Relaxed structures from a DFT study of these cases:
- the reaction aniline → NHPh* + H* (by N-H scission) on amorphous WO3 with 4.1 OH per nm² (a model of tungsten's native oxide)
- the reaction OH* + aniline → NHPh* + H2O on amorphous WO3 with 4.1 OH per nm² (a model of tungsten's native oxide)
- aniline adsorbed on amorphous WO3 with 4.1 OH per nm² (a model of tungsten's native oxide)
- the reaction aniline → C6H7N(H)* (in which the surface's O-H bond parts, with what it took from the surface in brackets) on amorphous WO3 with 4.1 OH per nm² (a model of tungsten's native oxide)

They can include metastable forms and reference structures, such as a clean host or a free molecule. Learned potentials proposed many of the starting structures, and made any amorphous part.

A slab (C6H13NO75W24), relaxed in r2SCAN+rVV10 with the first 41 atoms held:
119
Lattice="13 0 0 -6.5 11.2583 0 0 0 32.5" pbc="T T F"
O 9.265 6.312 6
O 4.03 7.802 6.834
O 5.082 1.396 6.901
O 6.802 7.093 6.996
W 8.525 6.497 7.505
O 9.619 2.319 7.848
W 5.19 7.299 7.954
O -4.59 11.031 8.09
O 8.461 4.839 8.161
O -3.351 7.589 8.39
W 5.209 1.922 8.495
O -0.436 8.037 8.542
O 4.078 3.421 8.591
O 6.772 2.964 8.651
O 0 2.267 8.779
O 4.562 5.848 8.786
O 1.914 5.646 9.039
W 8.707 3.062 9.056
O 5.324 8.605 9.173
O 6.236 0.538 9.312
O -2.498 9.728 9.434
O 3.776 1.086 9.534
O 7.17 6.813 9.628
W -1.751 8.041 9.59
W 3.144 4.679 9.686
W -3.952 10.958 9.659
O -5.116 9.355 10.006
O -2.032 6.262 10.066
O 8.383 1.628 10.191
O 9.856 3.882 10.182
O 2.038 3.284 10.321
W 0.402 2.379 10.408
O 1.269 0.734 10.642
W 6.707 8.163 10.662
O -0.513 4.042 10.75
W 7.045 0.512 11.014
O 11.819 1.503 11.228
O 2.555 7.682 11.188
O 1.342 10.29 11.179
O 3.686 5.254 11.292
O -0.996 8.367 11.286
O 5.687 9.835 11.321
W -1.931 4.935 11.453
O 5.277 7.294 11.64
O 5.37 0.18 11.734
O -3.504 10.408 11.777
O 9.24 5.734 12.032
O 7.751 7.885 12.196
W 5.126 11.236 12.229
O -1.008 6.11 12.445
W 3.579 7.036 12.365
O 7.251 1.646 12.514
O 3.254 1.712 12.603
O 3.474 10.959 12.729
O 10.633 3.738 12.774
W 3.885 0.17 12.935
O 0.635 2.823 12.855
W -0.72 8.166 13.177
W 8.741 6.805 13.364
O -2.714 7.685 13.435
O 0.997 8.677 13.356
O 2.376 6 13.467
O 3.583 8.446 13.571
O -1.388 9.7 13.655
O 6.125 11.209 13.677
O 4.658 5.842 14.103
O 7.257 5.875 14.054
O 5.297 0.929 14.233
W 6.792 1.908 14.333
O 8.623 2.901 14.313
O 6.074 3.496 14.329
W 2.411 9.774 14.441
O 1.429 11.243 14.436
W 0.716 3.252 14.536
O -3.746 10.943 14.497
O 9.69 5.459 14.649
O 10.943 1.764 14.667
O 2.598 3.493 14.715
W 10.148 3.709 14.7
O -0.906 4.075 14.781
O -0.576 7.184 14.847
O 8.19 8.23 14.829
H -1.384 6.687 15.048
W 3.099 5.298 15.101
O 3.967 10.459 15.347
H 0.492 5.797 15.412
O 0.427 1.78 15.499
O 1.114 5.045 15.536
W 6.1 5.462 15.477
W -4.662 9.83 15.596
W 11.758 0.504 15.669
O 1.817 8.966 15.847
O 6.715 10.492 16.13
O 7.108 1.848 16.185
O 4.452 4.653 16.183
O 2.901 6.73 16.214
H 2.324 7.543 16.191
O 6.096 6.947 16.293
O 10.139 3.493 16.544
O 7.177 4.495 16.62
H 7.258 3.511 16.659
H 7.391 1.122 16.786
H 0.018 9.138 17
O -3.705 9.626 16.99
H 10.489 2.748 17.069
O 11.333 1.056 17.233
H -1.592 9.601 17.352
N -0.614 9.653 17.591
H 1.934 10.32 17.949
C -0.158 10.808 18.165
C 1.224 11.059 18.301
H 4.378 0.334 18.559
C 5.444 0.51 18.664
C 8.173 0.954 18.942
H 9.241 1.107 19.049
C 5.909 1.659 19.277
C 7.276 1.898 19.425
H 5.194 2.386 19.644
H 7.629 2.798 19.91

A slab (C6H13NO75W24), relaxed in r2SCAN+rVV10 with the first 41 atoms held:
119
Lattice="13 0 0 -6.5 11.2583 0 0 0 32.5" pbc="T T F"
O 9.265 6.312 6
O 4.03 7.802 6.834
O 5.082 1.396 6.901
O 6.802 7.093 6.996
W 8.525 6.497 7.505
O 9.619 2.319 7.848
W 5.19 7.299 7.954
O -4.59 11.031 8.09
O 8.461 4.839 8.161
O -3.351 7.589 8.39
W 5.209 1.922 8.495
O -0.436 8.037 8.542
O 4.078 3.421 8.591
O 6.772 2.964 8.651
O 0 2.267 8.779
O 4.562 5.848 8.786
O 1.914 5.646 9.039
W 8.707 3.062 9.056
O 5.324 8.605 9.173
O 6.236 0.538 9.312
O -2.498 9.728 9.434
O 3.776 1.086 9.534
O 7.17 6.813 9.628
W -1.751 8.041 9.59
W 3.144 4.679 9.686
W -3.952 10.958 9.659
O -5.116 9.355 10.006
O -2.032 6.262 10.066
O 8.383 1.628 10.191
O 9.856 3.882 10.182
O 2.038 3.284 10.321
W 0.402 2.379 10.408
O 1.269 0.734 10.642
W 6.707 8.163 10.662
O -0.513 4.042 10.75
W 7.045 0.512 11.014
O 11.819 1.503 11.228
O 2.555 7.682 11.188
O 1.342 10.29 11.179
O 3.686 5.254 11.292
O -0.996 8.367 11.286
O 5.702 9.834 11.329
W -1.937 4.929 11.444
O 5.271 7.295 11.643
O 5.357 0.165 11.731
O -3.514 10.399 11.791
O 9.236 5.724 12.033
O 7.75 7.864 12.178
W 5.138 11.237 12.233
O -1.021 6.113 12.445
W 3.577 7.028 12.361
O 7.257 1.646 12.482
O 3.237 1.701 12.618
O 3.492 10.945 12.725
O 10.646 3.735 12.771
W 3.891 0.166 12.936
O 0.635 2.836 12.866
W -0.728 8.138 13.177
W 8.73 6.796 13.362
O -2.737 7.699 13.442
O 0.993 8.601 13.374
O 2.376 5.98 13.463
O 3.574 8.43 13.582
O -1.359 9.687 13.695
O 6.127 11.215 13.693
O 4.651 5.871 14.133
O 7.261 5.856 14.069
O 5.282 0.927 14.249
W 6.769 1.972 14.331
O 8.596 2.964 14.255
O 6.002 3.544 14.299
O 1.396 11.171 14.337
W 0.707 3.263 14.547
W 2.401 9.746 14.453
O -3.711 10.917 14.536
O 10.92 1.768 14.66
W 10.134 3.717 14.687
O 9.704 5.476 14.656
O 8.091 8.248 14.747
O 2.59 3.502 14.754
O -0.916 4.078 14.789
O -0.612 7.151 14.85
H -1.42 6.639 15.02
W 3.085 5.317 15.113
H 0.471 5.813 15.398
O 3.942 10.464 15.352
O 0.409 1.791 15.509
O 1.098 5.065 15.54
W 6.096 5.44 15.486
W -4.711 9.807 15.574
W 11.737 0.511 15.668
H -0.93 10.548 15.784
O 1.757 9.013 15.893
O 7.155 1.778 16.063
O 6.688 10.506 16.144
O 4.426 4.673 16.211
O 2.873 6.764 16.211
H 2.284 7.568 16.197
O 6.136 6.908 16.336
H 6.64 0.342 16.497
H 4.306 1.518 16.493
O 10.102 3.482 16.528
H 7.248 3.437 16.569
O 7.157 4.424 16.605
N -0.491 10.759 16.689
H 0.087 9.957 16.946
H 10.44 2.721 17.04
O -3.789 9.461 16.959
O 11.311 1.072 17.23
C 4.208 0.973 17.425
C -1.476 11.144 17.698
H 2.602 2.177 18.163
C 3.253 1.335 18.364
C -1.566 10.432 18.878
H -0.92 9.581 19.059
C 3.133 0.623 19.553
C -2.524 10.808 19.811
H 2.381 0.905 20.279
H -2.617 10.251 20.735

A slab (C6H13NO75W24), relaxed in r2SCAN+rVV10 with the first 41 atoms held:
119
Lattice="13 0 0 -6.5 11.2583 0 0 0 32.5" pbc="T T F"
O 9.265 6.312 6
O 4.03 7.802 6.834
O 5.082 1.396 6.901
O 6.802 7.093 6.996
W 8.525 6.497 7.505
O 9.619 2.319 7.848
W 5.19 7.299 7.954
O -4.59 11.031 8.09
O 8.461 4.839 8.161
O -3.351 7.589 8.39
W 5.209 1.922 8.495
O -0.436 8.037 8.542
O 4.078 3.421 8.591
O 6.772 2.964 8.651
O 0 2.267 8.779
O 4.562 5.848 8.786
O 1.914 5.646 9.039
W 8.707 3.062 9.056
O 5.324 8.605 9.173
O 6.236 0.538 9.312
O -2.498 9.728 9.434
O 3.776 1.086 9.534
O 7.17 6.813 9.628
W -1.751 8.041 9.59
W 3.144 4.679 9.686
W -3.952 10.958 9.659
O -5.116 9.355 10.006
O -2.032 6.262 10.066
O 8.383 1.628 10.191
O 9.856 3.882 10.182
O 2.038 3.284 10.321
W 0.402 2.379 10.408
O 1.269 0.734 10.642
W 6.707 8.163 10.662
O -0.513 4.042 10.75
W 7.045 0.512 11.014
O 11.819 1.503 11.228
O 2.555 7.682 11.188
O 1.342 10.29 11.179
O 3.686 5.254 11.292
O -0.996 8.367 11.286
O 5.688 9.838 11.324
W -1.922 4.952 11.434
O 5.277 7.294 11.637
O 5.383 0.139 11.757
O -3.513 10.384 11.789
O 9.219 5.707 12.007
O 7.746 7.88 12.19
W 5.125 11.238 12.231
O -1.012 6.102 12.446
W 3.582 7.049 12.369
O 7.213 1.673 12.515
O 3.277 1.665 12.652
O 3.469 10.963 12.72
O 10.612 3.729 12.756
O 0.651 2.827 12.855
W 3.898 0.11 12.952
W 8.73 6.777 13.335
W -0.715 8.153 13.261
O 1.033 8.83 13.296
O -2.745 7.67 13.411
O 2.364 6.022 13.475
O 3.596 8.452 13.573
O 6.127 11.215 13.68
O -1.427 9.677 13.763
O 7.222 5.873 14.04
O 4.642 5.842 14.107
O 5.306 0.905 14.264
W 6.788 1.89 14.339
O 8.608 2.88 14.32
O 6.059 3.474 14.422
W 2.34 9.777 14.373
O 7.968 0.069 14.462
W 0.713 3.258 14.537
O -3.752 10.915 14.532
W 10.149 3.687 14.643
O 9.645 5.431 14.636
O 10.927 1.764 14.663
O 2.595 3.518 14.749
O -0.914 4.069 14.762
O -0.506 7.249 14.769
O 8.143 8.232 14.8
W 3.07 5.329 15.111
O 3.983 10.455 15.324
H 0.442 5.806 15.363
O 0.421 1.788 15.494
O 1.08 5.07 15.523
W 6.082 5.48 15.476
W -4.677 9.798 15.605
W 11.734 0.481 15.658
O 1.809 9.032 15.835
H -1.721 7.1 15.879
O 7.127 1.826 16.243
O 4.432 4.715 16.213
O 2.855 6.771 16.213
H 2.274 7.582 16.176
O 6.726 10.492 16.154
O 6.111 6.967 16.293
O 10.156 3.534 16.532
H 7.714 1.142 16.579
H 7.312 3.558 16.617
O 7.202 4.536 16.622
H -2.823 6.202 16.776
N -2.202 7.012 16.819
H 10.546 2.765 16.994
H -2.761 7.87 16.983
O -3.7 9.463 16.984
O 11.31 1.055 17.221
H -0.376 8.815 17.433
C -1.139 6.844 17.812
C -0.251 7.893 17.988
H -1.699 4.831 18.286
C -0.997 5.635 18.468
C 0.819 7.717 18.853
H 1.533 8.519 18.987
C 0.079 5.474 19.333
C 0.984 6.51 19.524
H 0.211 4.531 19.85
H 1.829 6.374 20.186

A slab (H6O75W24), relaxed in r2SCAN+rVV10 with the first 41 atoms held:
105
Lattice="13 0 0 -6.5 11.2583 0 0 0 32.5" pbc="T T F"
O 9.265 6.312 6
O 4.03 7.802 6.834
O 5.082 1.396 6.901
O 6.802 7.093 6.996
W 8.525 6.497 7.505
O 9.619 2.319 7.848
W 5.19 7.299 7.954
O -4.59 11.031 8.09
O 8.461 4.839 8.161
O -3.351 7.589 8.39
W 5.209 1.922 8.495
O -0.436 8.037 8.542
O 4.078 3.421 8.591
O 6.772 2.964 8.651
O 0 2.267 8.779
O 4.562 5.848 8.786
O 1.914 5.646 9.039
W 8.707 3.062 9.056
O 5.324 8.605 9.173
O 6.236 0.538 9.312
O -2.498 9.728 9.434
O 3.776 1.086 9.534
O 7.17 6.813 9.628
W -1.751 8.041 9.59
W 3.144 4.679 9.686
W -3.952 10.958 9.659
O -5.116 9.355 10.006
O -2.032 6.262 10.066
O 8.383 1.628 10.191
O 9.856 3.882 10.182
O 2.038 3.284 10.321
W 0.402 2.379 10.408
O 1.269 0.734 10.642
W 6.707 8.163 10.662
O -0.513 4.042 10.75
W 7.045 0.512 11.014
O 11.819 1.503 11.228
O 2.555 7.682 11.188
O 1.342 10.29 11.179
O 3.686 5.254 11.292
O -0.996 8.367 11.286
O 5.702 9.83 11.32
W -1.932 4.934 11.451
O 5.273 7.296 11.642
O 5.376 0.178 11.741
O -3.504 10.404 11.774
O 9.237 5.728 12.038
O 7.746 7.874 12.199
W 5.141 11.234 12.228
O -1.009 6.111 12.439
W 3.576 7.041 12.369
O 7.24 1.669 12.511
O 3.258 1.7 12.62
O 3.492 10.955 12.708
O 10.64 3.738 12.778
W 3.881 0.152 12.943
O 0.637 2.831 12.873
W -0.722 8.158 13.182
O 2.394 5.957 13.448
W 8.741 6.802 13.372
O -2.72 7.687 13.424
O 0.996 8.671 13.385
O 3.569 8.41 13.611
O -1.389 9.695 13.652
O 6.142 11.215 13.679
O 4.671 5.813 14.108
O 7.252 5.869 14.074
O 5.308 0.919 14.237
W 6.814 1.867 14.334
O 8.63 2.891 14.324
O 7.948 0.025 14.427
O 6.107 3.465 14.406
W 2.381 9.759 14.474
O -3.728 10.928 14.507
W 0.712 3.258 14.552
O 9.691 5.452 14.647
O 10.954 1.768 14.655
O 2.615 3.453 14.743
W 10.156 3.699 14.7
O -0.9 4.089 14.794
O -0.589 7.16 14.826
O 8.185 8.211 14.84
H -1.386 6.644 15.028
W 3.125 5.238 15.069
O 3.987 10.452 15.331
H 0.548 5.83 15.418
O 0.428 1.788 15.508
O 1.145 5.054 15.526
W 6.12 5.426 15.495
W -4.663 9.818 15.604
W 11.758 0.493 15.66
O 1.813 9.077 15.91
O 6.714 10.49 16.132
O 7.141 1.795 16.231
O 4.484 4.607 16.173
O 2.854 6.663 16.245
O 6.006 6.912 16.321
O 10.153 3.482 16.545
H 7.586 1.038 16.626
O 7.23 4.499 16.64
H 3.646 7.114 16.582
H 7.361 3.524 16.663
O -3.738 9.604 17.006
H 10.548 2.752 17.062
O 11.322 1.059 17.218

A slab (C6H11NO74W24), relaxed in r2SCAN+rVV10 with the first 41 atoms held:
116
Lattice="13 0 0 -6.5 11.2583 0 0 0 32.5" pbc="T T F"
O 9.265 6.312 6
O 4.03 7.802 6.834
O 5.083 1.396 6.901
O 6.802 7.093 6.996
W 8.525 6.497 7.505
O 9.619 2.319 7.848
W 5.19 7.299 7.954
O -4.59 11.031 8.09
O 8.461 4.839 8.161
O -3.351 7.589 8.39
W 5.209 1.922 8.495
O -0.436 8.037 8.541
O 4.078 3.421 8.591
O 6.772 2.964 8.651
O 0 2.267 8.779
O 4.562 5.848 8.786
O 1.914 5.646 9.039
W 8.707 3.062 9.056
O 5.324 8.605 9.173
O 6.236 0.538 9.312
O -2.498 9.727 9.434
O 3.776 1.086 9.534
O 7.17 6.813 9.628
W -1.751 8.041 9.59
W 3.143 4.679 9.686
W -3.952 10.958 9.659
O -5.116 9.355 10.006
O -2.032 6.262 10.066
O 8.383 1.628 10.191
O 9.856 3.882 10.182
O 2.038 3.284 10.321
W 0.402 2.379 10.408
O 1.269 0.734 10.642
W 6.707 8.163 10.662
O -0.513 4.042 10.75
W 7.045 0.512 11.014
O 11.819 1.503 11.228
O 2.555 7.682 11.188
O 1.342 10.29 11.179
O 3.686 5.254 11.291
O -0.996 8.367 11.286
O 5.688 9.828 11.329
W -1.933 4.938 11.452
O 5.271 7.293 11.64
O 5.374 0.193 11.739
O -3.5 10.396 11.771
O 9.236 5.751 11.996
O 7.741 7.891 12.199
W 5.119 11.236 12.225
O -1.009 6.108 12.448
W 3.577 7.034 12.366
O 7.264 1.647 12.536
O 3.244 1.693 12.619
O 3.467 10.972 12.725
O 10.599 3.737 12.758
W 3.878 0.15 12.94
O 0.645 2.792 12.867
W -0.713 8.162 13.179
W 8.75 6.799 13.353
O -2.709 7.688 13.42
O 1.005 8.686 13.36
O 2.37 5.998 13.475
O 3.577 8.438 13.582
O -1.382 9.699 13.647
O 6.105 11.24 13.68
O 7.243 5.871 14.029
O 4.654 5.824 14.093
O 5.293 0.916 14.232
W 6.797 1.867 14.349
O 6.106 3.465 14.39
O 8.645 2.811 14.464
W 0.714 3.239 14.545
W 2.403 9.761 14.458
O -3.722 10.911 14.508
O 1.436 11.251 14.462
O 9.67 5.451 14.585
O 2.601 3.493 14.704
W 10.156 3.702 14.701
O -0.896 4.088 14.734
O 10.933 1.782 14.78
O -0.552 7.199 14.839
O 8.218 8.186 14.849
W 3.088 5.292 15.104
H -1.354 6.742 15.133
O 3.979 10.441 15.335
O 0.422 1.778 15.526
W 6.096 5.48 15.456
H 0.488 5.756 15.508
O 1.121 5.01 15.585
W -4.632 9.79 15.611
W 11.773 0.472 15.7
O 1.809 8.996 15.877
O 6.743 10.46 16.115
O 4.452 4.671 16.185
O 2.883 6.739 16.201
H 2.276 7.525 16.22
O 7.041 1.759 16.258
O 6.094 6.968 16.264
O 7.179 4.529 16.627
H 7.419 0.968 16.657
H 7.26 3.554 16.662
N 10.268 3.695 16.662
H -3.055 6.336 16.776
O -3.696 9.577 17.014
H 10.234 2.771 17.095
O 11.37 0.918 17.298
C -2.23 5.969 17.373
C -1.991 4.593 17.45
H -1.647 7.915 18.033
C -1.443 6.853 18.099
C -0.981 4.114 18.293
H -0.81 3.045 18.362
C -0.413 6.377 18.904
C -0.198 5.007 19.008
H 0.209 7.07 19.458
H 0.592 4.629 19.646

A slab (C6H11NO74W24), relaxed in r2SCAN+rVV10 with the first 41 atoms held:
116
Lattice="13 0 0 -6.5 11.2583 0 0 0 32.5" pbc="T T F"
O 9.265 6.312 6
O 4.03 7.802 6.834
O 5.082 1.396 6.901
O 6.802 7.093 6.996
W 8.525 6.497 7.505
O 9.619 2.319 7.848
W 5.19 7.299 7.954
O -4.59 11.031 8.09
O 8.461 4.839 8.161
O -3.351 7.589 8.39
W 5.209 1.922 8.495
O -0.436 8.037 8.541
O 4.078 3.421 8.591
O 6.772 2.964 8.651
O 0 2.267 8.779
O 4.562 5.848 8.786
O 1.914 5.646 9.039
W 8.707 3.062 9.056
O 5.324 8.605 9.173
O 6.236 0.538 9.312
O -2.498 9.728 9.434
O 3.776 1.086 9.534
O 7.17 6.813 9.628
W -1.751 8.041 9.59
W 3.144 4.679 9.686
W -3.952 10.958 9.659
O -5.116 9.355 10.006
O -2.032 6.262 10.066
O 8.383 1.628 10.191
O 9.856 3.882 10.182
O 2.038 3.284 10.321
W 0.402 2.379 10.408
O 1.269 0.734 10.642
W 6.707 8.163 10.662
O -0.513 4.042 10.75
W 7.045 0.512 11.014
O 11.819 1.503 11.228
O 2.555 7.682 11.188
O 1.342 10.29 11.179
O 3.686 5.254 11.291
O -0.996 8.367 11.286
O 5.674 9.833 11.303
W -1.931 4.941 11.446
O 5.259 7.305 11.64
O 5.392 0.171 11.762
O -3.485 10.379 11.776
O 9.231 5.732 11.991
O 7.732 7.877 12.197
W 5.117 11.234 12.214
O -1 6.107 12.43
W 3.571 7.041 12.379
O 7.283 1.659 12.536
O 3.243 1.673 12.584
O 3.458 10.988 12.713
O 0.57 2.684 12.834
O 10.621 3.742 12.771
W 3.877 0.142 12.945
W -0.701 8.194 13.168
W 8.778 6.799 13.348
O -2.706 7.716 13.323
O 1.022 8.807 13.293
O 2.309 6.068 13.521
O 3.585 8.463 13.569
O -1.374 9.698 13.734
O 6.117 11.195 13.66
O 7.249 5.894 14.042
O 4.613 5.84 14.078
O 5.292 0.954 14.226
W 6.802 1.884 14.343
O 6.143 3.495 14.361
O 2.561 3.559 14.391
W 2.376 9.791 14.405
O 7.939 0.047 14.477
O 8.7 2.838 14.535
W 0.721 3.171 14.501
O -3.725 10.932 14.511
O 9.704 5.473 14.568
O 11.046 1.828 14.72
W 10.211 3.721 14.698
O -0.779 4.211 14.699
H -0.67 6.207 14.687
O -0.49 7.165 14.723
O 8.27 8.189 14.851
W 3.023 5.279 15.1
O 3.97 10.483 15.301
W 6.058 5.517 15.418
O 0.505 1.715 15.499
W -4.628 9.797 15.611
W 11.788 0.46 15.667
O 1.805 9.015 15.831
O 1.316 4.604 16
O 4.4 4.653 16.131
H 2.196 7.559 16.137
O 6.725 10.43 16.102
O 2.736 6.721 16.18
O 6.024 7.004 16.23
O 7.015 1.797 16.26
H 0.713 5.187 16.491
H -2.117 6.309 16.458
O 7.089 4.561 16.636
H 7.373 1.004 16.67
H 7.14 3.584 16.678
N 10.389 3.711 16.66
O -3.707 9.616 17.025
H 10.144 2.821 17.093
C -1.56 5.816 17.242
O 11.373 0.921 17.257
C -1.767 4.452 17.488
H -0.502 7.585 17.8
C -0.655 6.534 18.012
C -1.089 3.836 18.55
H -1.247 2.782 18.739
C 0.043 5.911 19.043
C -0.192 4.566 19.314
H 0.759 6.469 19.632
H 0.34 4.074 20.119

A slab (C6H13NO75W24), relaxed in r2SCAN+rVV10 with the first 41 atoms held:
119
Lattice="13 0 0 -6.5 11.2583 0 0 0 32.5" pbc="T T F"
O 9.265 6.312 6
O 4.03 7.802 6.834
O 5.083 1.396 6.901
O 6.802 7.093 6.996
W 8.525 6.497 7.505
O 9.619 2.319 7.848
W 5.19 7.299 7.954
O -4.59 11.031 8.09
O 8.461 4.839 8.161
O -3.351 7.589 8.39
W 5.209 1.922 8.495
O -0.436 8.037 8.541
O 4.078 3.421 8.591
O 6.772 2.964 8.651
O 0 2.267 8.779
O 4.562 5.848 8.786
O 1.914 5.646 9.039
W 8.707 3.062 9.056
O 5.324 8.605 9.173
O 6.236 0.538 9.312
O -2.498 9.727 9.434
O 3.776 1.086 9.534
O 7.17 6.813 9.628
W -1.751 8.041 9.59
W 3.143 4.679 9.686
W -3.952 10.958 9.659
O -5.116 9.355 10.006
O -2.032 6.262 10.066
O 8.383 1.628 10.191
O 9.856 3.882 10.182
O 2.038 3.284 10.321
W 0.402 2.379 10.408
O 1.269 0.734 10.642
W 6.707 8.163 10.662
O -0.513 4.042 10.75
W 7.045 0.512 11.014
O 11.819 1.503 11.228
O 2.555 7.682 11.188
O 1.342 10.29 11.179
O 3.686 5.254 11.291
O -0.996 8.367 11.286
O 5.687 9.838 11.322
W -1.922 4.953 11.434
O 5.277 7.294 11.637
O 5.382 0.139 11.756
O -3.512 10.383 11.788
O 9.219 5.709 12.006
O 7.746 7.882 12.191
W 5.123 11.237 12.23
O -1.012 6.103 12.447
W 3.582 7.048 12.368
O 7.213 1.673 12.514
O 3.276 1.665 12.65
O 3.467 10.96 12.721
O 10.612 3.729 12.755
O 0.65 2.826 12.853
W 3.898 0.111 12.951
W 8.731 6.778 13.335
W -0.714 8.153 13.261
O 1.035 8.83 13.294
O -2.744 7.67 13.41
O 2.363 6.021 13.473
O 3.597 8.451 13.572
O 6.126 11.213 13.677
O -1.425 9.677 13.763
O 7.221 5.873 14.037
O 4.642 5.839 14.104
O 5.305 0.905 14.263
W 6.788 1.888 14.339
O 8.608 2.879 14.318
O 6.06 3.473 14.422
W 2.341 9.778 14.368
O 7.967 0.069 14.46
W 0.712 3.256 14.535
O -3.753 10.915 14.531
W 10.149 3.687 14.643
O 9.643 5.431 14.635
O 10.927 1.763 14.659
O 2.593 3.516 14.746
O -0.915 4.068 14.761
O -0.504 7.252 14.772
O 8.146 8.23 14.803
W 3.069 5.328 15.108
O 3.982 10.454 15.323
H 0.442 5.804 15.369
O 0.42 1.786 15.491
O 1.08 5.068 15.526
W 6.081 5.479 15.473
W -4.678 9.799 15.604
W 11.732 0.48 15.656
O 1.811 9.032 15.832
H -1.719 7.114 15.89
O 7.126 1.825 16.243
O 4.432 4.713 16.211
O 2.858 6.772 16.207
H 2.282 7.587 16.164
O 6.724 10.491 16.151
O 6.109 6.967 16.289
O 10.153 3.531 16.529
H 7.71 1.137 16.581
H 7.314 3.56 16.616
O 7.203 4.538 16.62
H -2.865 6.224 16.734
N -2.224 7.016 16.815
H 10.561 2.774 16.995
H -2.768 7.883 16.985
O -3.704 9.468 16.986
O 11.31 1.056 17.219
H -0.212 8.638 17.348
C -1.198 6.793 17.836
C -0.203 7.748 17.965
H -1.991 4.893 18.435
C -1.205 5.625 18.577
C 0.825 7.516 18.868
H 1.622 8.242 18.965
C -0.17 5.408 19.479
C 0.842 6.348 19.622
H -0.155 4.496 20.062
H 1.654 6.166 20.315
